Relaxed surfaces of Tb6YTe8 (Fm-3m)

Miller indices refer to the conventional cell with roughly a = 12.3 Å. A slab's termination, or an adsorbate's site, needn't be the most stable one. Unless it was free, the lattice is the bulk crystal's, which may come from another functional.

A (100) slab (12 Tb, 16 Te and 2 Y atoms), relaxed in RPBE with the first 15 atoms held:
30
Lattice="8.8046 0 0 0 8.8046 0 0 0 24.7638" pbc="T T F"
Y 0 0 10.848
Tb 4.402 0 10.848
Te 2.233 2.233 10.848
Te 6.572 2.233 10.848
Tb 0 4.402 10.848
Te 2.233 6.572 10.848
Te 6.572 6.572 10.848
Te 4.402 4.402 13.916
Te 0 0 14.006
Te 4.402 0 13.961
Tb 2.201 2.201 13.961
Tb 6.603 2.201 13.961
Te 0 4.402 13.961
Tb 2.201 6.603 13.961
Tb 6.603 6.603 13.961
Te 4.402 4.402 7.199
Te 0 0 7.492
Te 4.402 0 7.498
Te 0 4.402 7.498
Tb 2.198 2.198 7.934
Tb 6.607 2.198 7.934
Tb 2.198 6.607 7.934
Tb 6.607 6.607 7.934
Tb 4.402 0 16.882
Tb 0 4.402 16.882
Y 4.402 4.402 16.88
Te 2.222 2.222 17.198
Te 6.582 2.222 17.198
Te 2.222 6.582 17.198
Te 6.582 6.582 17.198

A (100) slab with C added as an adsorbate (1 C, 12 Tb, 16 Te and 2 Y atoms), relaxed in RPBE with the first 15 atoms held:
31
Lattice="8.8046 0 0 0 8.8046 0 0 0 24.7638" pbc="T T F"
Te 4.402 4.402 5.949
Te 0 0 6.242
Te 4.402 0 6.248
Te 0 4.402 6.248
Tb 2.198 2.198 6.684
Tb 6.607 2.198 6.684
Tb 2.198 6.607 6.684
Tb 6.607 6.607 6.684
Y 0 0 9.598
Tb 4.402 0 9.598
Te 2.233 2.233 9.598
Te 6.572 2.233 9.598
Tb 0 4.402 9.598
Te 2.233 6.572 9.598
Te 6.572 6.572 9.598
Te 4.444 4.365 12.455
Te 4.393 0.004 12.667
Tb 2.153 2.186 12.679
Te 8.795 4.408 12.717
Tb 6.635 6.643 12.678
Te 0.04 8.77 12.748
Tb 6.625 2.142 12.79
Tb 2.304 6.542 12.94
C 2.551 6.339 15.208
Y 4.294 4.524 15.542
Tb 4.004 8.488 15.64
Tb 0.548 5.001 15.66
Te 6.267 2.132 15.803
Te 2.078 2.29 15.839
Te 6.592 6.613 15.83
Te 2.621 6.377 17.441

A (100) slab with C added as an adsorbate (1 C, 12 Tb, 16 Te and 2 Y atoms), relaxed in RPBE with the first 15 atoms held:
31
Lattice="8.8046 0 0 0 8.8046 0 0 0 24.7638" pbc="T T F"
Te 2.222 2.222 6.316
Te 6.582 2.222 6.316
Te 2.222 6.582 6.316
Te 6.582 6.582 6.316
Tb 4.402 0 6.632
Tb 0 4.402 6.632
Y 4.402 4.402 6.634
Te 0 0 9.508
Te 4.402 0 9.553
Tb 2.201 2.201 9.553
Tb 6.603 2.201 9.553
Te 0 4.402 9.553
Te 4.402 4.402 9.598
Tb 2.201 6.603 9.553
Tb 6.603 6.603 9.553
Te 2.261 2.259 12.63
Te 6.544 2.259 12.63
Te 2.243 6.559 12.635
Te 6.562 6.559 12.635
Tb 4.402 8.794 12.649
Tb 0 4.398 12.651
Y 0 0.032 12.907
C 0 8.802 15.167
Tb 1.989 1.935 15.603
Tb 6.816 1.935 15.603
Tb 1.822 6.951 15.576
Tb 6.983 6.951 15.576
Te 0 4.404 15.888
Te 4.402 8.688 15.88
Te 4.402 4.062 16.137
Te 0 0.07 17.369

A (100) slab (12 Tb, 16 Te and 2 Y atoms), relaxed in RPBE with the first 15 atoms held:
30
Lattice="8.8046 0 0 0 8.8046 0 0 0 24.7638" pbc="T T F"
Te 2.222 2.222 6.316
Te 6.582 2.222 6.316
Te 2.222 6.582 6.316
Te 6.582 6.582 6.316
Tb 4.402 0 6.632
Tb 0 4.402 6.632
Y 4.402 4.402 6.634
Te 0 0 9.508
Te 4.402 0 9.553
Tb 2.201 2.201 9.553
Tb 6.603 2.201 9.553
Te 0 4.402 9.553
Te 4.402 4.402 9.598
Tb 2.201 6.603 9.553
Tb 6.603 6.603 9.553
Te 2.253 2.251 12.569
Te 6.552 2.251 12.569
Te 2.259 6.549 12.571
Te 6.546 6.549 12.571
Tb 4.402 0.003 12.73
Tb 0 4.404 12.73
Y 0 8.8 12.792
Tb 2.194 2.187 15.493
Tb 6.611 2.187 15.493
Tb 2.181 6.614 15.496
Tb 6.623 6.614 15.496
Te 0 4.398 16
Te 4.402 8.796 15.998
Te 0 0.002 16.068
Te 4.402 4.404 16.234

A (100) slab with O added as an adsorbate (1 O, 12 Tb, 16 Te and 2 Y atoms), relaxed in RPBE with the first 15 atoms held:
31
Lattice="8.8046 0 0 0 8.8046 0 0 0 24.7638" pbc="T T F"
Te 4.402 4.402 5.949
Te 0 0 6.242
Te 4.402 0 6.248
Te 0 4.402 6.248
Tb 2.198 2.198 6.684
Tb 6.607 2.198 6.684
Tb 2.198 6.607 6.684
Tb 6.607 6.607 6.684
Y 0 0 9.598
Tb 4.402 0 9.598
Te 2.233 2.233 9.598
Te 6.572 2.233 9.598
Tb 0 4.402 9.598
Te 2.233 6.572 9.598
Te 6.572 6.572 9.598
Te 4.402 4.248 12.59
Te 0 4.851 12.55
Te 0 8.59 12.598
Te 4.402 0.297 12.687
Tb 2.46 6.682 12.749
Tb 6.345 6.682 12.749
Tb 1.844 2.244 13.134
Tb 6.961 2.244 13.134
O 0 2.436 14.248
Tb 0 4.1 15.608
Y 4.402 4.525 15.607
Tb 4.402 8.73 15.659
Te 2.163 6.602 15.905
Te 6.642 6.602 15.905
Te 2.448 2.302 16.365
Te 6.357 2.302 16.365

A (100) slab with O added as an adsorbate (1 O, 12 Tb, 16 Te and 2 Y atoms), relaxed in RPBE with the first 15 atoms held:
31
Lattice="8.8046 0 0 0 8.8046 0 0 0 24.7638" pbc="T T F"
Te 2.222 2.222 6.316
Te 6.582 2.222 6.316
Te 2.222 6.582 6.316
Te 6.582 6.582 6.316
Tb 4.402 0 6.632
Tb 0 4.402 6.632
Y 4.402 4.402 6.634
Te 0 0 9.508
Te 4.402 0 9.553
Tb 2.201 2.201 9.553
Tb 6.603 2.201 9.553
Te 0 4.402 9.553
Te 4.402 4.402 9.598
Tb 2.201 6.603 9.553
Tb 6.603 6.603 9.553
Y 0 0.044 12.645
Tb 0 4.364 12.584
Te 2.241 6.564 12.568
Te 6.564 6.564 12.568
Tb 4.402 0.017 12.685
Te 2.246 2.235 12.8
Te 6.559 2.235 12.8
Tb 2.528 6.551 15.509
Tb 6.277 6.551 15.509
Te 0 4.747 15.637
Te 0 8.392 15.667
Te 4.402 0.164 16.056
Tb 1.709 2.204 16.197
Tb 7.096 2.204 16.197
Te 4.402 4.327 16.582
O 0 2.173 17.392

A (100) slab (12 Tb, 16 Te and 2 Y atoms), relaxed in RPBE with the first 15 atoms held:
30
Lattice="8.8046 0 0 0 8.8046 0 0 0 24.7638" pbc="T T F"
Te 4.402 4.402 5.949
Te 0 0 6.242
Te 4.402 0 6.248
Te 0 4.402 6.248
Tb 2.198 2.198 6.684
Tb 6.607 2.198 6.684
Tb 2.198 6.607 6.684
Tb 6.607 6.607 6.684
Y 0 0 9.598
Tb 4.402 0 9.598
Te 2.233 2.233 9.598
Te 6.572 2.233 9.598
Tb 0 4.402 9.598
Te 2.233 6.572 9.598
Te 6.572 6.572 9.598
Te 4.402 4.406 12.383
Te 0 4.395 12.614
Te 4.402 8.797 12.613
Tb 2.192 2.183 12.701
Tb 6.613 2.183 12.701
Tb 2.176 6.62 12.701
Tb 6.629 6.62 12.701
Te 0 0.004 12.765
Y 4.402 4.402 15.4
Tb 4.402 0.01 15.542
Tb 0 4.412 15.543
Te 2.235 2.24 15.901
Te 6.57 2.24 15.901
Te 2.238 6.573 15.899
Te 6.567 6.573 15.899

A (100) slab (12 Tb, 16 Te and 2 Y atoms), relaxed in r2SCAN+rVV10 with the first 15 atoms held:
30
Lattice="8.6517 0 0 0 8.6517 0 0 0 24.6185" pbc="T T F"
Te 4.326 0 10.749
Tb 2.163 2.163 10.749
Tb 6.489 2.163 10.749
Te 0 4.326 10.749
Te 4.326 4.326 10.687
Tb 2.163 6.489 10.749
Tb 6.489 6.489 10.749
Te 0 0 10.811
Tb 4.326 0 13.808
Te 2.119 2.119 13.808
Te 6.533 2.119 13.808
Tb 0 4.326 13.808
Y 4.326 4.326 13.808
Te 2.119 6.533 13.808
Te 6.533 6.533 13.808
Te 2.157 2.157 7.571
Te 6.494 2.157 7.571
Te 2.157 6.494 7.571
Te 6.494 6.494 7.571
Y 0 0 7.866
Tb 4.326 0 7.862
Tb 0 4.326 7.862
Tb 2.165 2.165 16.686
Tb 6.486 2.165 16.686
Tb 2.165 6.486 16.686
Tb 6.486 6.486 16.686
Te 4.326 0 17.092
Te 0 4.326 17.092
Te 4.326 4.326 17.103
Te 0 0 17.331
